Relaxed structures from a DFT study of interstitial N at the metastable form of the coincidence interface of Al-terminated θ-CuAl2(001) with N-terminated WC-type TaN(0001)

They can include metastable forms and reference structures, such as a clean host or a free molecule. Learned potentials proposed many of the starting structures, and made any amorphous part.

A periodic cell (Al70Cu35N61Ta45), relaxed in r2SCAN with the first 48 atoms held:
211
Lattice="6.0007 6.0007 0 -12.0015 6.0007 0 1.5466 -1.2578 23.6513" pbc="T T T"
Al -7.892 7.924 0.047
Al -6.105 5.568 0.12
Cu -2.652 1.959 0.206
Cu -4.352 3.866 0.343
Cu -5.018 10.538 0.312
Cu 1.978 3.51 0.372
Ta -8.828 6.54 19.531
Ta 0.406 1.334 19.592
Ta -2.414 2.139 19.618
Ta -5.202 2.934 19.637
Ta 2.379 3.336 19.554
Ta -8.042 3.743 19.617
Ta -0.398 4.147 19.63
Ta 4.409 5.306 19.619
Ta -6.038 5.78 19.596
Ta 1.585 6.112 19.632
Ta -4.007 7.711 19.58
Ta -6.847 8.548 19.637
Ta -4.772 10.523 19.595
Ta -3.206 4.921 19.688
Ta -1.187 6.921 19.667
N 3.502 2.132 20.94
N -4.922 4.561 20.943
N -5.625 7.399 20.919
N 1.612 0.13 20.959
N -1.195 0.928 21.035
N -3.982 1.686 20.997
N 0.813 2.938 20.982
N -1.954 3.702 20.976
N 5.672 4.163 21.024
N 2.797 4.888 21.023
N -7.68 5.395 20.961
N 0.007 5.747 20.972
N -2.795 6.582 20.977
N -3.623 9.255 21.001
N -0.79 8.56 21.191
Al 0.096 -0.261 22.008
Al -0.747 2.615 22.022
Al -6.528 4.344 21.976
Al 3.145 6.457 22.017
Al -2.45 8.074 22.05
Al -5.279 8.895 21.996
Al 3.174 0.556 22.096
Al 2.391 3.307 22.133
Cu -4.434 6.116 22.146
Al 0.831 8.003 22.429
Cu -2.296 4.646 22.769
Al 0.194 5.395 22.819
Cu -0.27 2.624 0.259
Cu 0.572 7.714 0.613
Cu 4.333 4.431 0.691
Cu -2.002 4.726 0.665
Cu -8.531 5.195 0.691
Cu -5.413 8.019 0.742
Al -10.376 6.842 1.02
Al 2.287 5.952 1.396
Al -3.954 6.087 1.72
Al -3.301 8.986 1.662
Al -1.094 0.769 1.796
Al -1.338 7.029 2.044
Al 0.116 4.388 2.084
Al -5.976 3.872 2.238
Al -3.121 2.807 2.312
Al -7.166 6.783 2.283
Al -8.877 8.819 2.397
Al -5.972 9.985 2.426
Cu 0.782 2.047 2.976
Cu -8.143 4.685 3.106
Cu -2.173 4.939 3.129
Cu 3.893 4.945 3.212
Cu 0.795 7.716 3.164
Cu -5.117 7.797 3.204
Al -9.249 6.827 4.173
Al -1.225 2.872 4.343
Al -6.081 5.729 4.442
Al 5.898 5.888 4.384
Al -3.147 6.908 4.418
Al 2.821 6.877 4.391
Al -4.17 9.876 4.419
Al -4.263 3.872 4.456
Al 1.728 4.011 4.487
Al -0.184 5.852 4.532
Al -1.236 8.769 4.489
Al -7.264 8.794 4.553
Cu -8.209 4.874 5.509
Cu -2.23 4.891 5.538
Cu 0.758 1.923 5.556
Cu -5.178 7.886 5.591
Cu 3.833 4.878 5.698
Cu 0.785 7.856 5.696
Al -1.372 1.05 6.513
Al -10.225 5.919 6.484
Al 2.818 2.745 6.642
Al -7.24 6.854 6.601
Al -3.208 2.974 6.732
Al -4.299 5.802 6.727
Al -6.295 3.926 6.812
Al -0.198 3.94 6.757
Al 1.819 5.795 6.823
Al -1.333 6.953 6.812
Al -3.216 8.923 6.878
Al -6.166 9.991 6.857
Cu -2.2 4.921 7.994
Cu -8.397 5.091 8.026
Cu -5.375 7.893 8.015
Al 0.85 7.908 8.272
Al -0.053 1.872 8.613
Al 4.038 5.454 8.604
Cu -4.339 4.113 8.807
Al -10.721 5.39 8.924
Al -8.019 7.715 8.944
Cu -2.537 2.001 8.98
Al 2.072 3.621 8.997
Al -6.148 5.719 9.079
Al -3.444 6.762 9.067
Cu -1.054 9.282 9.187
Cu -0.354 4.147 9.334
Cu -0.963 6.656 9.342
Cu 1.717 6.006 9.361
Cu -3.649 9.259 9.366
Cu -6.462 9.682 9.364
N 0.719 0.871 9.973
Al 1.991 1.684 11.146
Al -0.929 2.612 11.228
Al 3.968 3.682 11.22
Al -2.276 8.019 11.18
Al -6.314 4.103 11.324
Al 1.177 4.522 11.303
Al -9.145 4.821 11.261
Al -1.578 5.265 11.278
Al 5.979 5.712 11.27
Al -4.411 6.04 11.343
Al 3.104 6.619 11.258
Al -7.189 6.899 11.294
Al 0.461 7.266 11.273
Al -5.176 8.926 11.301
N -1.21 0.915 12.242
N 0.809 2.876 12.294
N 2.828 4.892 12.321
N -7.605 5.298 12.322
N -10.356 6.071 12.314
N -5.589 7.334 12.314
N -8.396 8.107 12.331
N -1.952 3.742 12.402
N -4.852 4.565 12.423
N 0.01 5.702 12.399
N -2.779 6.503 12.356
N 1.971 7.661 12.408
N -0.775 8.49 12.351
N -3.579 9.291 12.393
N -6.39 10.121 12.384
Ta 0.399 1.314 13.774
Ta -2.418 2.131 13.769
Ta -5.179 2.913 13.792
Ta 2.404 3.303 13.796
Ta -0.393 4.106 13.824
Ta -3.198 4.895 13.792
Ta 4.4 5.318 13.798
Ta -6.006 5.723 13.826
Ta 1.606 6.104 13.832
Ta -8.803 6.511 13.799
Ta -1.191 6.907 13.836
Ta -3.987 7.712 13.822
Ta -6.798 8.524 13.814
Ta -1.992 9.703 13.822
Ta -4.79 10.516 13.817
N 1.595 0.12 15.23
N -1.207 0.924 15.226
N -4.002 1.721 15.245
N 3.599 2.122 15.232
N 0.798 2.909 15.232
N -2.006 3.719 15.245
N 5.598 4.125 15.244
N -4.802 4.521 15.248
N 2.807 4.916 15.241
N -7.607 5.315 15.248
N -0.004 5.721 15.27
N -2.8 6.512 15.258
N -5.6 7.328 15.251
N -0.794 8.519 15.258
N -3.597 9.317 15.251
Ta 0.391 1.321 16.687
Ta -2.403 2.122 16.706
Ta -5.201 2.922 16.721
Ta 2.397 3.323 16.687
Ta -7.995 3.715 16.713
Ta -0.405 4.121 16.717
Ta -3.202 4.919 16.727
Ta 4.4 5.326 16.702
Ta -6.001 5.722 16.709
Ta 1.6 6.124 16.72
Ta -8.804 6.52 16.682
Ta -1.198 6.92 16.733
Ta -3.998 7.714 16.709
Ta -6.802 8.526 16.705
Ta -4.802 10.52 16.702
N 1.581 0.131 18.108
N -1.208 0.926 18.127
N 3.589 2.136 18.105
N 0.788 2.924 18.115
N 5.594 4.13 18.136
N 2.803 4.932 18.129
N -7.612 5.329 18.121
N -5.622 7.343 18.122
N -3.603 9.325 18.127
N -4.008 1.733 18.151
N -2.013 3.73 18.157
N -4.809 4.531 18.16
N -0.007 5.733 18.155
N -2.797 6.511 18.161
N -0.803 8.532 18.157

A periodic cell (Al70Cu35N61Ta45), relaxed in r2SCAN with the first 48 atoms held:
211
Lattice="6.0007 6.0007 0 -12.0015 6.0007 0 1.5466 -1.2578 23.6513" pbc="T T T"
Al -7.892 7.924 0.047
Al -6.105 5.568 0.12
Cu -2.652 1.959 0.206
Cu -4.352 3.866 0.343
Cu -5.018 10.538 0.312
Cu 1.978 3.51 0.372
Ta -8.828 6.54 19.531
Ta 0.406 1.334 19.592
Ta -2.414 2.139 19.618
Ta -5.202 2.934 19.637
Ta 2.379 3.336 19.554
Ta -8.042 3.743 19.617
Ta -0.398 4.147 19.63
Ta 4.409 5.306 19.619
Ta -6.038 5.78 19.596
Ta 1.585 6.112 19.632
Ta -4.007 7.711 19.58
Ta -6.847 8.548 19.637
Ta -4.772 10.523 19.595
Ta -3.206 4.921 19.688
Ta -1.187 6.921 19.667
N 3.502 2.132 20.94
N -4.922 4.561 20.943
N -5.625 7.399 20.919
N 1.612 0.13 20.959
N -1.195 0.928 21.035
N -3.982 1.686 20.997
N 0.813 2.938 20.982
N -1.954 3.702 20.976
N 5.672 4.163 21.024
N 2.797 4.888 21.023
N -7.68 5.395 20.961
N 0.007 5.747 20.972
N -2.795 6.582 20.977
N -3.623 9.255 21.001
N -0.79 8.56 21.191
Al 0.096 -0.261 22.008
Al -0.747 2.615 22.022
Al -6.528 4.344 21.976
Al 3.145 6.457 22.017
Al -2.45 8.074 22.05
Al -5.279 8.895 21.996
Al 3.174 0.556 22.096
Al 2.391 3.307 22.133
Cu -4.434 6.116 22.146
Al 0.831 8.003 22.429
Cu -2.296 4.646 22.769
Al 0.194 5.395 22.819
Cu -0.265 2.584 0.231
Cu 0.566 7.706 0.6
Cu 4.322 4.399 0.685
Cu -1.973 4.672 0.664
Cu -8.527 5.156 0.698
Cu -5.405 7.986 0.731
Al -10.38 6.825 1.018
Al 2.259 5.915 1.363
Al -3.922 6.049 1.692
Al -3.288 8.93 1.658
Al -1.097 0.713 1.791
Al -1.314 6.917 2.026
Al 0.124 4.225 2.147
Al -5.98 3.799 2.225
Al -3.139 2.724 2.324
Al -7.199 6.724 2.294
Al -8.94 8.723 2.416
Al -6.001 9.886 2.409
Cu 0.773 1.891 3.061
Cu -8.135 4.61 3.121
Cu -2.172 4.834 3.12
Cu 0.8 7.586 3.135
Cu 3.868 4.856 3.171
Cu -5.114 7.694 3.17
Al -9.298 6.707 4.264
Al -1.228 2.713 4.365
Al 5.873 5.769 4.415
Al -3.128 6.799 4.39
Al 2.828 6.755 4.408
Al -4.189 9.794 4.384
Al -4.282 3.771 4.467
Al 1.702 3.83 4.547
Al -6.114 5.648 4.481
Al -0.164 5.718 4.515
Al -7.273 8.629 4.511
Al -1.227 8.66 4.46
Cu -8.229 4.789 5.522
Cu -2.213 4.763 5.526
Cu -5.171 7.772 5.548
Cu 3.81 4.722 5.617
Cu 0.74 1.738 5.679
Cu 0.787 7.709 5.658
Al -1.378 0.802 6.663
Al 2.86 2.6 6.707
Al -3.158 2.79 6.653
Al -0.195 3.81 6.719
Al -4.246 5.698 6.683
Al -10.24 5.759 6.718
Al -3.166 8.764 6.708
Al -6.228 3.808 6.752
Al -1.274 6.732 6.825
Al -7.18 6.797 6.765
Al -6.266 9.776 6.796
Al 1.896 5.622 6.881
Cu -2.151 4.651 8.03
Cu -8.284 4.769 7.972
Cu -5.105 7.819 7.982
Al 0.908 7.756 8.204
Al 0.415 1.738 8.434
Cu -4.396 4.019 8.673
Cu -2.465 1.927 8.882
Al -4.907 10.444 8.947
Al 4.339 5.379 8.975
Al -8.792 6.902 8.992
Al 2.395 3.557 9.11
Al -6.16 5.753 9.101
Al -3.413 6.403 9.12
Cu -6.739 3.25 9.227
Cu -0.13 4.197 9.238
Cu -6.98 8.789 9.202
Cu -3.153 8.82 9.223
Cu -0.981 6.669 9.329
Cu 1.835 5.95 9.372
N 0.388 1.327 10.212
Al -0.028 -0.202 11.216
Al 1.93 1.745 11.241
Al -0.801 2.543 11.156
Al -9.218 4.92 11.189
Al -1.551 5.214 11.249
Al -7.223 6.975 11.24
Al -2.265 8.005 11.243
Al -5.2 8.951 11.205
Al 4.008 3.745 11.276
Al 1.204 4.549 11.327
Al 3.155 6.626 11.289
Al 0.492 7.291 11.25
Al -6.337 4.142 11.36
Al -4.418 6.062 11.391
N -7.628 5.328 12.303
N -10.391 6.115 12.344
N -5.595 7.358 12.306
N -8.405 8.13 12.339
N -3.591 9.323 12.324
N -6.389 10.145 12.332
N -1.225 0.938 12.353
N 0.818 2.945 12.386
N -1.924 3.733 12.387
N -4.857 4.577 12.431
N 2.825 4.922 12.37
N 0.014 5.724 12.395
N -2.779 6.512 12.368
N 1.977 7.676 12.413
N -0.774 8.508 12.359
Ta 0.392 1.337 13.8
Ta -2.414 2.152 13.773
Ta -5.182 2.93 13.794
Ta 2.407 3.329 13.822
Ta -8.007 3.726 13.804
Ta -0.392 4.127 13.831
Ta -3.196 4.91 13.79
Ta 4.4 5.341 13.815
Ta -6.016 5.743 13.821
Ta 1.604 6.127 13.842
Ta -8.809 6.528 13.796
Ta -1.193 6.923 13.834
Ta -3.996 7.737 13.806
Ta -6.797 8.539 13.803
Ta -4.8 10.535 13.797
N 1.593 0.13 15.235
N -1.211 0.941 15.246
N 3.601 2.133 15.238
N 5.599 4.136 15.242
N -4.806 4.536 15.248
N -7.612 5.327 15.243
N -5.602 7.342 15.246
N -3.603 9.333 15.241
N -4.005 1.739 15.255
N 0.797 2.929 15.254
N -2.008 3.736 15.252
N 2.804 4.935 15.26
N -0.008 5.739 15.278
N -2.805 6.527 15.257
N -0.8 8.535 15.256
Ta 0.391 1.331 16.695
Ta -2.406 2.134 16.709
Ta -5.205 2.933 16.72
Ta 2.397 3.333 16.696
Ta -7.999 3.724 16.706
Ta -0.408 4.133 16.721
Ta -3.205 4.93 16.725
Ta 4.4 5.335 16.708
Ta -6.003 5.731 16.705
Ta 1.597 6.136 16.724
Ta -8.805 6.528 16.681
Ta -1.202 6.931 16.731
Ta -4 7.724 16.703
Ta -6.802 8.534 16.702
Ta -4.803 10.528 16.696
N 1.581 0.134 18.11
N -1.209 0.932 18.133
N 3.59 2.14 18.108
N 0.787 2.93 18.122
N 5.595 4.134 18.138
N 2.802 4.939 18.135
N -7.613 5.333 18.12
N -5.622 7.347 18.121
N -3.604 9.33 18.126
N -4.011 1.74 18.155
N -2.016 3.737 18.161
N -4.81 4.537 18.161
N -0.009 5.74 18.159
N -2.799 6.517 18.161
N -0.806 8.539 18.158

A periodic cell (Al70Cu35N61Ta45), relaxed in r2SCAN with the first 48 atoms held:
211
Lattice="6.0007 6.0007 0 -12.0015 6.0007 0 1.5466 -1.2578 23.6513" pbc="T T T"
Al -7.892 7.924 0.047
Al -6.105 5.568 0.12
Cu -2.652 1.959 0.206
Cu -4.352 3.866 0.343
Cu -5.018 10.538 0.312
Cu 1.978 3.51 0.372
Ta -8.828 6.54 19.531
Ta 0.406 1.334 19.592
Ta -2.414 2.139 19.618
Ta -5.202 2.934 19.637
Ta 2.379 3.336 19.554
Ta -8.042 3.743 19.617
Ta -0.398 4.147 19.63
Ta 4.409 5.306 19.619
Ta -6.038 5.78 19.596
Ta 1.585 6.112 19.632
Ta -4.007 7.711 19.58
Ta -6.847 8.548 19.637
Ta -4.772 10.523 19.595
Ta -3.206 4.921 19.688
Ta -1.187 6.921 19.667
N 3.502 2.132 20.94
N -4.922 4.561 20.943
N -5.625 7.399 20.919
N 1.612 0.13 20.959
N -1.195 0.928 21.035
N -3.982 1.686 20.997
N 0.813 2.938 20.982
N -1.954 3.702 20.976
N 5.672 4.163 21.024
N 2.797 4.888 21.023
N -7.68 5.395 20.961
N 0.007 5.747 20.972
N -2.795 6.582 20.977
N -3.623 9.255 21.001
N -0.79 8.56 21.191
Al 0.096 -0.261 22.008
Al -0.747 2.615 22.022
Al -6.528 4.344 21.976
Al 3.145 6.457 22.017
Al -2.45 8.074 22.05
Al -5.279 8.895 21.996
Al 3.174 0.556 22.096
Al 2.391 3.307 22.133
Cu -4.434 6.116 22.146
Al 0.831 8.003 22.429
Cu -2.296 4.646 22.769
Al 0.194 5.395 22.819
Cu -0.274 2.606 0.234
Cu 0.61 7.698 0.604
Cu 4.35 4.408 0.693
Cu -1.968 4.708 0.654
Cu -8.519 5.211 0.705
Cu -5.381 8.006 0.729
Al -10.369 6.845 1.015
Al 2.318 5.93 1.423
Al -3.258 8.98 1.646
Al -3.895 6.072 1.694
Al -1.054 0.731 1.794
Al -1.271 7.02 2.044
Al 0.162 4.327 2.08
Al -5.901 3.85 2.249
Al -3.029 2.801 2.32
Al -7.131 6.778 2.301
Al -8.863 8.797 2.402
Al -5.949 9.939 2.428
Cu 0.838 1.988 3.016
Cu -8.062 4.658 3.108
Cu -2.082 4.922 3.112
Cu 0.898 7.666 3.137
Cu 3.941 4.903 3.229
Cu -5.045 7.753 3.171
Al -9.194 6.763 4.225
Al -1.12 2.83 4.363
Al 5.956 5.842 4.41
Al -3.043 6.887 4.386
Al 2.957 6.855 4.412
Al -4.11 9.865 4.381
Al -4.175 3.869 4.453
Al 1.844 3.951 4.528
Al -6.032 5.716 4.493
Al -0.061 5.792 4.512
Al -7.214 8.72 4.533
Al -1.121 8.728 4.474
Cu 0.902 1.84 5.544
Cu -8.137 4.851 5.511
Cu -2.103 4.864 5.507
Cu -5.09 7.838 5.546
Cu 3.937 4.869 5.747
Cu 0.914 7.801 5.665
Al -3.049 2.904 6.643
Al -1.153 1.02 6.671
Al 2.966 2.708 6.728
Al -4.155 5.765 6.676
Al -10.169 5.876 6.68
Al -3.085 8.823 6.715
Al -0.112 3.729 6.843
Al -6.135 3.857 6.767
Al 1.83 5.697 6.764
Al -7.123 6.865 6.793
Al -1.133 6.853 6.816
Al -6.097 9.81 6.77
Cu -8.213 4.812 7.942
Cu -2.074 4.834 7.955
Cu -5.022 7.863 7.979
Al 1.142 7.828 8.306
Al 4.017 5.142 8.428
Cu -4.288 4.128 8.693
Cu -2.201 2.264 8.877
Al -4.836 10.59 8.937
Al 0.264 1.393 8.99
Al -8.925 6.825 9.037
Al 2.086 3.336 9.107
Al -6.126 5.801 9.1
Al -3.351 6.509 9.133
Cu -7.04 8.556 9.118
Cu -6.645 3.255 9.19
Cu 1.553 5.752 9.275
Cu -0.906 6.681 9.321
Cu -3.102 8.942 9.252
Cu -0.332 3.973 9.357
N 4.364 5.347 10.21
Al 3.985 3.766 11.195
Al -9.234 4.92 11.207
Al 5.905 5.763 11.213
Al 3.167 6.51 11.177
Al -7.239 6.969 11.238
Al -2.274 8.016 11.248
Al -5.211 8.94 11.177
Al 1.941 1.719 11.293
Al -0.926 2.577 11.278
Al -6.352 4.142 11.349
Al 1.153 4.518 11.344
Al -1.58 5.241 11.262
Al 0.498 7.283 11.26
Al -4.433 6.054 11.378
N 1.571 0.111 12.331
N 3.581 2.125 12.332
N -7.641 5.321 12.307
N -5.607 7.352 12.297
N -3.608 9.316 12.329
N -6.398 10.114 12.332
N -1.228 0.95 12.353
N 0.78 2.905 12.37
N -1.963 3.75 12.42
N -4.87 4.573 12.427
N 2.773 4.895 12.386
N -0.009 5.715 12.402
N -2.791 6.508 12.365
N 1.986 7.645 12.386
N -0.784 8.507 12.357
Ta 0.372 1.324 13.813
Ta -2.436 2.138 13.775
Ta -5.193 2.922 13.787
Ta 2.389 3.317 13.82
Ta -0.412 4.122 13.846
Ta -3.213 4.907 13.796
Ta 4.38 5.328 13.798
Ta -6.029 5.738 13.818
Ta 1.593 6.115 13.834
Ta -8.823 6.521 13.797
Ta -1.205 6.919 13.836
Ta -4.008 7.732 13.805
Ta -6.811 8.533 13.794
Ta -2.018 9.722 13.804
Ta -4.819 10.524 13.794
N 1.58 0.123 15.236
N -1.225 0.931 15.245
N 3.589 2.126 15.236
N 5.587 4.128 15.237
N -4.818 4.531 15.247
N -7.623 5.323 15.242
N -5.613 7.337 15.243
N -3.614 9.328 15.24
N -4.017 1.731 15.252
N 0.783 2.922 15.258
N -2.023 3.73 15.258
N 2.791 4.926 15.255
N -0.019 5.735 15.28
N -2.815 6.524 15.259
N -0.809 8.531 15.254
Ta 0.382 1.325 16.697
Ta -2.415 2.129 16.71
Ta -5.212 2.929 16.718
Ta 2.389 3.328 16.695
Ta -8.006 3.721 16.706
Ta -0.416 4.129 16.724
Ta -3.213 4.927 16.727
Ta 4.391 5.329 16.705
Ta -6.01 5.728 16.704
Ta 1.59 6.132 16.722
Ta -8.813 6.524 16.681
Ta -1.209 6.928 16.732
Ta -4.008 7.721 16.702
Ta -6.81 8.53 16.699
Ta -4.811 10.524 16.695
N 1.577 0.131 18.11
N -1.214 0.928 18.133
N 3.586 2.137 18.107
N 0.783 2.928 18.122
N 5.591 4.131 18.136
N 2.798 4.936 18.134
N -7.617 5.331 18.12
N -5.627 7.346 18.121
N -3.608 9.328 18.125
N -4.015 1.738 18.155
N -2.021 3.735 18.162
N -4.815 4.535 18.16
N -0.013 5.739 18.16
N -2.803 6.516 18.161
N -0.809 8.537 18.158

A periodic cell (Al70Cu35N61Ta45), relaxed in r2SCAN with the first 48 atoms held:
211
Lattice="6.0007 6.0007 0 -12.0015 6.0007 0 1.5466 -1.2578 23.6513" pbc="T T T"
Al -7.892 7.924 0.047
Al -6.105 5.568 0.12
Cu -2.652 1.959 0.206
Cu -4.352 3.866 0.343
Cu -5.018 10.538 0.312
Cu 1.978 3.51 0.372
Ta -8.828 6.54 19.531
Ta 0.406 1.334 19.592
Ta -2.414 2.139 19.618
Ta -5.202 2.934 19.637
Ta 2.379 3.336 19.554
Ta -8.042 3.743 19.617
Ta -0.398 4.147 19.63
Ta 4.409 5.306 19.619
Ta -6.038 5.78 19.596
Ta 1.585 6.112 19.632
Ta -4.007 7.711 19.58
Ta -6.847 8.548 19.637
Ta -4.772 10.523 19.595
Ta -3.206 4.921 19.688
Ta -1.187 6.921 19.667
N 3.502 2.132 20.94
N -4.922 4.561 20.943
N -5.625 7.399 20.919
N 1.612 0.13 20.959
N -1.195 0.928 21.035
N -3.982 1.686 20.997
N 0.813 2.938 20.982
N -1.954 3.702 20.976
N 5.672 4.163 21.024
N 2.797 4.888 21.023
N -7.68 5.395 20.961
N 0.007 5.747 20.972
N -2.795 6.582 20.977
N -3.623 9.255 21.001
N -0.79 8.56 21.191
Al 0.096 -0.261 22.008
Al -0.747 2.615 22.022
Al -6.528 4.344 21.976
Al 3.145 6.457 22.017
Al -2.45 8.074 22.05
Al -5.279 8.895 21.996
Al 3.174 0.556 22.096
Al 2.391 3.307 22.133
Cu -4.434 6.116 22.146
Al 0.831 8.003 22.429
Cu -2.296 4.646 22.769
Al 0.194 5.395 22.819
Cu -0.267 2.587 0.22
Cu 0.583 7.702 0.607
Cu 4.337 4.396 0.686
Cu -1.959 4.668 0.671
Cu -8.534 5.169 0.698
Cu -5.397 7.975 0.736
Al -10.387 6.833 1.014
Al 2.269 5.906 1.362
Al -3.273 8.927 1.638
Al -3.904 6.036 1.701
Al -1.095 0.732 1.803
Al -1.295 6.93 2.036
Al -5.944 3.812 2.244
Al 0.149 4.199 2.159
Al -3.113 2.744 2.323
Al -7.188 6.723 2.3
Al -8.934 8.718 2.411
Al -5.973 9.876 2.405
Cu 0.795 1.869 3.085
Cu -8.117 4.602 3.116
Cu -2.126 4.838 3.128
Cu 3.897 4.851 3.145
Cu 0.826 7.602 3.151
Cu -5.094 7.684 3.178
Al -9.268 6.711 4.285
Al -1.184 2.704 4.39
Al 5.914 5.763 4.404
Al -3.103 6.796 4.394
Al 2.855 6.751 4.37
Al -4.158 9.775 4.383
Al -4.247 3.766 4.479
Al 1.711 3.808 4.532
Al -6.083 5.636 4.487
Al -0.116 5.715 4.536
Al -7.242 8.61 4.502
Al -1.192 8.653 4.475
Cu -8.191 4.764 5.513
Cu -2.175 4.755 5.516
Cu 3.845 4.721 5.564
Cu -5.143 7.756 5.562
Cu 0.844 7.702 5.681
Cu 0.771 1.713 5.762
Al -1.395 0.78 6.602
Al 2.932 2.636 6.625
Al -3.115 2.803 6.694
Al -10.219 5.69 6.67
Al -4.227 5.691 6.694
Al -3.156 8.748 6.731
Al -6.2 3.789 6.774
Al -0.148 3.778 6.785
Al -7.161 6.772 6.79
Al -1.241 6.776 6.81
Al -6.261 9.762 6.782
Al 1.941 5.582 6.862
Cu -2.146 4.748 7.951
Cu -8.266 4.756 7.965
Cu -5.133 7.824 8.014
Al 0.971 7.731 8.233
Al 0.151 1.6 8.547
Cu -4.331 3.997 8.715
Cu -2.315 1.983 8.972
Al 2.268 3.494 9.002
Al 4.361 5.393 9.013
Al -8.826 6.805 9.04
Al -4.96 10.491 8.96
Al -6.12 5.712 9.098
Al -3.391 6.437 9.123
Cu -6.721 3.209 9.235
Cu -7.086 8.783 9.166
Cu -0.307 4.12 9.323
Cu -0.948 6.636 9.323
Cu -3.188 8.863 9.251
Cu 1.824 5.864 9.368
N 1.645 1.765 9.62
Al -9.161 4.869 11.147
Al -0.973 2.658 11.228
Al 4.017 3.768 11.243
Al 5.942 5.671 11.237
Al -7.202 6.925 11.211
Al 0.492 7.325 11.235
Al -2.262 8.022 11.24
Al -5.16 8.903 11.165
Al 1.154 4.581 11.322
Al -1.585 5.289 11.281
Al 3.152 6.601 11.27
Al 1.991 1.726 11.404
Al -6.33 4.138 11.36
Al -4.425 6.051 11.379
N -1.191 0.952 12.276
N 0.794 2.926 12.313
N -7.621 5.318 12.332
N -10.425 6.108 12.276
N -5.598 7.352 12.3
N -8.398 8.133 12.311
N -3.596 9.324 12.34
N -6.395 10.118 12.337
N -1.962 3.773 12.413
N -4.856 4.577 12.441
N 2.818 4.916 12.365
N 0.005 5.737 12.403
N -2.783 6.522 12.374
N 1.982 7.677 12.404
N -0.776 8.51 12.373
Ta 0.38 1.336 13.793
Ta -2.422 2.154 13.777
Ta -5.183 2.929 13.799
Ta 2.402 3.333 13.817
Ta -8.008 3.725 13.811
Ta -0.398 4.132 13.834
Ta -3.205 4.918 13.803
Ta 4.397 5.34 13.808
Ta -6.018 5.741 13.826
Ta 1.605 6.128 13.837
Ta -8.81 6.52 13.793
Ta -1.194 6.927 13.843
Ta -3.999 7.738 13.808
Ta -6.802 8.536 13.793
Ta -4.804 10.532 13.788
N 1.586 0.131 15.224
N -1.212 0.941 15.236
N 3.595 2.133 15.229
N 0.794 2.928 15.243
N 5.596 4.134 15.232
N -7.617 5.329 15.242
N -5.607 7.345 15.243
N -3.608 9.335 15.239
N -4.005 1.737 15.252
N -2.011 3.736 15.252
N -4.81 4.537 15.252
N 2.803 4.934 15.251
N -0.008 5.739 15.276
N -2.808 6.531 15.26
N -0.802 8.536 15.26
Ta 0.389 1.33 16.692
Ta -2.406 2.133 16.711
Ta -5.206 2.933 16.723
Ta 2.395 3.333 16.693
Ta -8.002 3.725 16.709
Ta -0.408 4.133 16.722
Ta -3.207 4.931 16.73
Ta 4.399 5.334 16.706
Ta -6.006 5.732 16.707
Ta 1.597 6.136 16.724
Ta -8.809 6.529 16.679
Ta -1.203 6.932 16.735
Ta -4.003 7.726 16.704
Ta -6.805 8.534 16.699
Ta -4.806 10.529 16.694
N 1.58 0.134 18.106
N -1.21 0.931 18.13
N 3.588 2.14 18.104
N 0.787 2.929 18.118
N 5.594 4.134 18.134
N 2.802 4.938 18.131
N -7.616 5.334 18.119
N -5.625 7.349 18.12
N -3.606 9.331 18.124
N -4.011 1.74 18.153
N -2.016 3.736 18.159
N -4.812 4.537 18.16
N -0.009 5.74 18.157
N -2.8 6.518 18.161
N -0.807 8.54 18.158
